Relaxed surfaces of Cs2NaPt3IrTe6 (R-3m)

Miller indices refer to the conventional cell with roughly a = 7.8 Å, c = 21.6 Å. A slab's termination, or an adsorbate's site, needn't be the most stable one. Unless it was free, the lattice is the bulk crystal's, which may come from another functional.

A (0001) slab (8 Cs, 4 Ir, 4 Na, 12 Pt and 24 Te atoms), relaxed in r2SCAN+rVV10:
52
Lattice="8.0053 0 0 0 13.8656 0 0 0 30.5984" pbc="T T F"
Na 0 0.006 8.589
Cs 0 4.773 9.21
Cs 4.003 11.414 9.227
Te 2.012 1.17 10.427
Te 5.993 1.17 10.427
Te 4.003 4.666 10.449
Te 0 11.536 10.435
Te 2.027 8.072 10.477
Te 5.978 8.072 10.477
Pt 0 2.307 11.71
Pt 1.993 12.722 11.709
Pt 6.012 12.722 11.709
Ir 4.003 2.336 11.762
Pt 2.011 5.783 11.773
Pt 5.994 5.783 11.773
Ir 0 9.229 11.789
Pt 4.003 9.236 11.781
Te 1.958 3.476 13.036
Te 6.048 3.476 13.036
Te 4.003 13.813 13.028
Te 0 6.898 13.068
Te 2.034 10.45 13.053
Te 5.972 10.45 13.053
Cs 4.003 6.929 14.437
Cs 0 13.863 14.419
Na 0 4.627 15.303
Na 4.003 11.55 15.296
Cs 4.003 2.313 16.18
Cs 0 9.247 16.161
Te 1.969 5.727 17.545
Te 6.036 5.727 17.545
Te 4.003 9.279 17.531
Te 0 2.363 17.57
Te 2.045 12.701 17.562
Te 5.96 12.701 17.562
Pt 0 6.94 18.818
Ir 4.003 6.948 18.81
Pt 1.991 10.394 18.826
Pt 6.014 10.394 18.826
Ir 0 13.841 18.837
Pt 4.003 0.004 18.889
Pt 2.009 3.455 18.889
Pt 5.996 3.455 18.889
Te 1.976 8.104 20.121
Te 6.03 8.104 20.121
Te 0 11.51 20.149
Te 1.99 1.141 20.172
Te 6.015 1.141 20.172
Te 4.003 4.64 20.163
Cs 0 4.762 21.372
Cs 4.003 11.403 21.389
Na 4.003 2.305 22.009

A (0001) slab (4 Cs, 2 Ir, 2 Na, 6 Pt and 12 Te atoms), relaxed in r2SCAN+rVV10 with the first 6 atoms held:
26
Lattice="8.0053 0 0 -4.0027 6.9328 0 0 0 29.7267" pbc="T T F"
Te -1.966 3.487 13.034
Te 1.966 3.487 13.034
Te 0 6.892 13.034
Cs 0 0 14.427
Na 0 4.622 15.299
Cs 4.003 2.311 16.171
Na 0 0 8.589
Cs 0 4.622 9.272
Te 2.004 1.157 10.425
Te 6.001 1.157 10.425
Te 4.003 4.619 10.425
Pt 0 2.309 11.717
Ir 4.003 2.311 11.746
Pt -2.003 5.778 11.717
Pt 2.003 5.778 11.717
Te 0 2.356 17.416
Te -1.962 5.755 17.416
Te 1.962 5.755 17.416
Ir 0 0 18.654
Pt 4.003 0.016 18.713
Pt 2.015 3.459 18.713
Pt 5.99 3.459 18.713
Te 2.011 1.161 20.014
Te 5.994 1.161 20.014
Te 4.003 4.611 20.014
Cs 0 4.622 21.292
